Relaxed crystal structures

Zn15SnTe16 (I-43m), relaxed in r2SCAN+rVV10:
{"group": "I-43m", "cell": {"a": 12.3}, "sites": [["Sn", "2a", 0, 0, 0], ["Zn", "6b", 0, 0.5, 0.5], ["Zn", "24g", 0.2548, 0.2548, -0.0005], ["Te", "8c", 0.1415, 0.1415, 0.1415], ["Te", "24g", 0.3775, 0.3775, 0.1257]]}

Zn23SnTe24 (P-4m2), relaxed in r2SCAN+rVV10:
{"group": "P-4m2", "cell": {"a": 8.656, "c": 18.416}, "sites": [["Sn", "1a", 0, 0, 0], ["Zn", "1b", 0.5, 0.5, 0], ["Zn", "2g", 0, 0.5, -0.0012], ["Zn", "8l", 0.255, 0.2582, 0.1719], ["Zn", "2e", 0, 0, 0.3321], ["Zn", "2f", 0.5, 0.5, 0.3424], ["Zn", "2g", 0, 0.5, 0.3349], ["Zn", "2g", 0, 0.5, 0.6655], ["Zn", "4i", 0.247, 0.247, 0.5], ["Te", "4j", 0.2757, 0, 0.0976], ["Te", "4k", 0.2497, 0.5, 0.0833], ["Te", "4j", 0.2524, 0, 0.749], ["Te", "4k", 0.2576, 0.5, 0.743], ["Te", "4j", 0.2478, 0, 0.4158], ["Te", "4k", 0.2457, 0.5, 0.4201]]}

Zn26SnTe27 (F-43m), no spin, relaxed in r2SCAN+rVV10:
{"group": "F-43m", "cell": {"a": 18.382}, "sites": [["Sn", "4a", 0, 0, 0], ["Zn", "48h", 0.1689, 0.1689, -0.001], ["Zn", "24f", 0.3334, 0, 0], ["Zn", "16e", 0.3334, 0.3334, 0.3334], ["Zn", "16e", 0.6667, 0.6667, 0.6667], ["Te", "16e", 0.0936, 0.0936, 0.0936], ["Te", "24g", 0.0835, 0.25, 0.25], ["Te", "16e", 0.4167, 0.4167, 0.4167], ["Te", "4d", 0.75, 0.75, 0.75], ["Te", "48h", 0.0834, 0.0834, 0.7499]]}

Zn19SnTe20 (I-4), relaxed in r2SCAN+rVV10:
{"group": "I-4", "cell": {"a": 13.708, "c": 12.297}, "sites": [["Sn", "2a", 0, 0, 0], ["Zn", "2b", 0, 0, 0.5], ["Zn", "2c", 0, 0.5, 0.25], ["Zn", "2d", 0, 0.5, 0.75], ["Zn", "8g", 0.3039, 0.0965, -0.0005], ["Zn", "8g", 0.3971, 0.7994, -0.0005], ["Zn", "8g", 0.2036, 0.8973, 0.2573], ["Zn", "8g", 0.1023, 0.2048, 0.2579], ["Te", "8g", 0.1686, 0.0561, 0.1442], ["Te", "8g", 0.3499, 0.45, 0.1236], ["Te", "8g", 0.4531, 0.1478, 0.1209], ["Te", "8g", 0.2449, 0.7528, 0.1214], ["Te", "8g", 0.0519, 0.3494, 0.1275]]}

Zn19SnTe20 (P-4), no spin, relaxed in r2SCAN+rVV10:
{"group": "P-4", "cell": {"a": 13.72, "c": 6.138}, "sites": [["Sn", "1a", 0, 0, 0], ["Zn", "1c", 0.5, 0.5, 0], ["Zn", "2g", 0, 0.5, 0.4971], ["Zn", "4h", 0.3074, 0.1008, 0.0019], ["Zn", "4h", 0.401, 0.7965, 0.0003], ["Zn", "4h", 0.2088, 0.8946, 0.5006], ["Zn", "4h", 0.4005, 0.3006, 0.502], ["Te", "4h", 0.1704, 0.056, 0.2841], ["Te", "4h", 0.3514, 0.4499, 0.2513], ["Te", "4h", 0.4541, 0.1517, 0.2553], ["Te", "4h", 0.2508, 0.7467, 0.2424], ["Te", "4h", 0.0521, 0.3531, 0.2419]]}

Zn26SnTe27 (P3m1), relaxed in r2SCAN+rVV10:
{"group": "P3m1", "cell": {"a": 12.958, "c": 10.646}, "sites": [["Sn", "1a", 0, 0, 0.0186], ["Zn", "1b", "1/3", "2/3", 0.007], ["Zn", "1c", "2/3", "1/3", -0.0056], ["Zn", "6e", 0.336, -0.0002, -0.0001], ["Zn", "3d", 0.1152, 0.8848, 0.3434], ["Zn", "3d", 0.4449, 0.5551, 0.3345], ["Zn", "3d", 0.7768, 0.2232, 0.3288], ["Zn", "3d", 0.2242, 0.7758, 0.673], ["Zn", "3d", 0.5554, 0.4446, 0.6645], ["Zn", "3d", 0.8872, 0.1128, 0.6567], ["Te", "1a", 0, 0, 0.3063], ["Te", "1b", "1/3", "2/3", 0.2543], ["Te", "1c", "2/3", "1/3", 0.2423], ["Te", "6e", 0.3331, -0.0002, 0.249], ["Te", "3d", 0.1141, 0.8859, 0.5906], ["Te", "3d", 0.4442, 0.5558, 0.5838], ["Te", "3d", 0.7762, 0.2238, 0.5765], ["Te", "3d", 0.2232, 0.7768, 0.9206], ["Te", "3d", 0.5554, 0.4446, 0.9136], ["Te", "3d", 0.8788, 0.1212, 0.9034]]}

Zn35SnTe36 (P3m1), relaxed in r2SCAN+rVV10:
{"group": "P3m1", "cell": {"a": 12.907, "c": 14.217}, "sites": [["Sn", "1a", 0, 0, 0.0043], ["Zn", "1b", "1/3", "2/3", 0.0001], ["Zn", "1c", "2/3", "1/3", 0], ["Zn", "6e", 0.3362, 0.0004, 0.0005], ["Zn", "3d", 0.1139, 0.8861, 0.2574], ["Zn", "3d", 0.4447, 0.5553, 0.2485], ["Zn", "3d", 0.7777, 0.2223, 0.2497], ["Zn", "1a", 0, 0, 0.4999], ["Zn", "1b", "1/3", "2/3", 0.5001], ["Zn", "1c", "2/3", "1/3", 0.4998], ["Zn", "6e", 0.3365, 0.001, 0.5001], ["Zn", "3d", 0.1131, 0.8869, 0.7414], ["Zn", "3d", 0.4443, 0.5557, 0.7509], ["Zn", "3d", 0.7774, 0.2226, 0.7508], ["Te", "1a", 0, 0, 0.2177], ["Te", "1b", "1/3", "2/3", 0.1861], ["Te", "1c", "2/3", "1/3", 0.1861], ["Te", "6e", 0.3324, -0.0002, 0.1866], ["Te", "3d", 0.1128, 0.8872, 0.4425], ["Te", "3d", 0.4441, 0.5559, 0.435], ["Te", "3d", 0.7776, 0.2224, 0.4357], ["Te", "1a", 0, 0, 0.6869], ["Te", "1b", "1/3", "2/3", 0.6866], ["Te", "1c", "2/3", "1/3", 0.6865], ["Te", "6e", 0.3368, 0.0019, 0.6853], ["Te", "3d", 0.1235, 0.8765, 0.9253], ["Te", "3d", 0.4444, 0.5556, 0.9369], ["Te", "3d", 0.7778, 0.2222, 0.937]]}

Zn26SnTe27 (Cm), no spin, relaxed in r2SCAN+rVV10:
{"group": "Cm", "cell": {"a": 22.263, "b": 13.017, "c": 10.64, "beta": 90.61}, "sites": [["Sn", "2a", 0.0241, 0, 0.0223], ["Zn", "2a", 0.3309, 0, 0.0063], ["Zn", "2a", 0.6695, 0, -0.0042], ["Zn", "4b", 0.1692, 0.1731, -0.0039], ["Zn", "4b", -0.1618, 0.1645, 0.0024], ["Zn", "4b", -0.0007, 0.34, 0.001], ["Zn", "2a", 0.1083, 0, 0.3386], ["Zn", "4b", -0.0601, 0.1753, 0.3456], ["Zn", "2a", 0.4441, 0, 0.3343], ["Zn", "4b", -0.2253, 0.6653, 0.3339], ["Zn", "2a", 0.7788, 0, 0.3349], ["Zn", "4b", -0.3881, 0.1645, 0.3264], ["Zn", "2a", 0.223, 0, 0.6707], ["Zn", "4b", -0.112, 0.3374, 0.6728], ["Zn", "2a", 0.5566, 0, 0.6654], ["Zn", "4b", -0.2757, 0.8342, 0.6651], ["Zn", "2a", 0.8927, 0, 0.6722], ["Zn", "4b", 0.0576, 0.1724, 0.651], ["Te", "2a", -0.0082, 0, 0.2973], ["Te", "2a", 0.3315, 0, 0.2537], ["Te", "2a", 0.6679, 0, 0.2435], ["Te", "4b", 0.1632, 0.1649, 0.2454], ["Te", "4b", -0.1691, 0.1689, 0.2508], ["Te", "4b", -0.0012, 0.3335, 0.2498], ["Te", "2a", 0.1119, 0, 0.5861], ["Te", "4b", -0.057, 0.1721, 0.5921], ["Te", "2a", 0.4444, 0, 0.5838], ["Te", "4b", -0.2229, 0.6656, 0.5831], ["Te", "2a", 0.7808, 0, 0.584], ["Te", "4b", -0.3864, 0.1621, 0.5737], ["Te", "2a", 0.22, 0, 0.9185], ["Te", "4b", -0.1124, 0.3364, 0.9205], ["Te", "2a", 0.5571, 0, 0.9151], ["Te", "4b", -0.2729, 0.8363, 0.9139], ["Te", "2a", 0.8974, 0, 0.9232], ["Te", "4b", 0.0616, 0.1935, 0.8955]]}

Zn26SnTe27 (Cm), relaxed in r2SCAN+rVV10:
{"group": "Cm", "cell": {"a": 22.366, "b": 12.983, "c": 10.593, "beta": 90.21}, "sites": [["Sn", "2a", 0.0725, 0, 0.054], ["Zn", "2a", 0.3325, 0, 0.0025], ["Zn", "2a", 0.6679, 0, -0.0034], ["Zn", "4b", 0.1703, 0.1775, -0.0053], ["Zn", "4b", -0.1609, 0.1562, -0.0044], ["Zn", "4b", -0.0027, 0.3397, 0.0016], ["Zn", "2a", 0.1096, 0, 0.3454], ["Zn", "4b", -0.0593, 0.1732, 0.3392], ["Zn", "2a", 0.444, 0, 0.3341], ["Zn", "4b", -0.2229, 0.6668, 0.3332], ["Zn", "2a", 0.7792, 0, 0.3335], ["Zn", "4b", -0.3883, 0.1646, 0.3293], ["Zn", "2a", 0.2241, 0, 0.6693], ["Zn", "4b", -0.1111, 0.3347, 0.6695], ["Zn", "2a", 0.5556, 0, 0.6655], ["Zn", "4b", -0.2769, 0.8346, 0.6637], ["Zn", "2a", 0.8889, 0, 0.6811], ["Zn", "4b", 0.0551, 0.17, 0.6559], ["Te", "2a", -0.0054, 0, 0.2743], ["Te", "2a", 0.3325, 0, 0.2514], ["Te", "2a", 0.6679, 0, 0.2457], ["Te", "4b", 0.1654, 0.1664, 0.2484], ["Te", "4b", -0.1681, 0.1676, 0.2467], ["Te", "4b", -0.0005, 0.334, 0.2502], ["Te", "2a", 0.112, 0, 0.591], ["Te", "4b", -0.0575, 0.1674, 0.5868], ["Te", "2a", 0.4441, 0, 0.5836], ["Te", "4b", -0.2223, 0.6666, 0.5828], ["Te", "2a", 0.7795, 0, 0.5823], ["Te", "4b", -0.388, 0.1644, 0.578], ["Te", "2a", 0.2211, 0, 0.9182], ["Te", "4b", -0.113, 0.3336, 0.9182], ["Te", "2a", 0.5561, 0, 0.9154], ["Te", "4b", -0.2728, 0.8386, 0.9128], ["Te", "2a", 0.903, 0, 0.9247], ["Te", "4b", 0.0584, 0.1859, 0.9039]]}
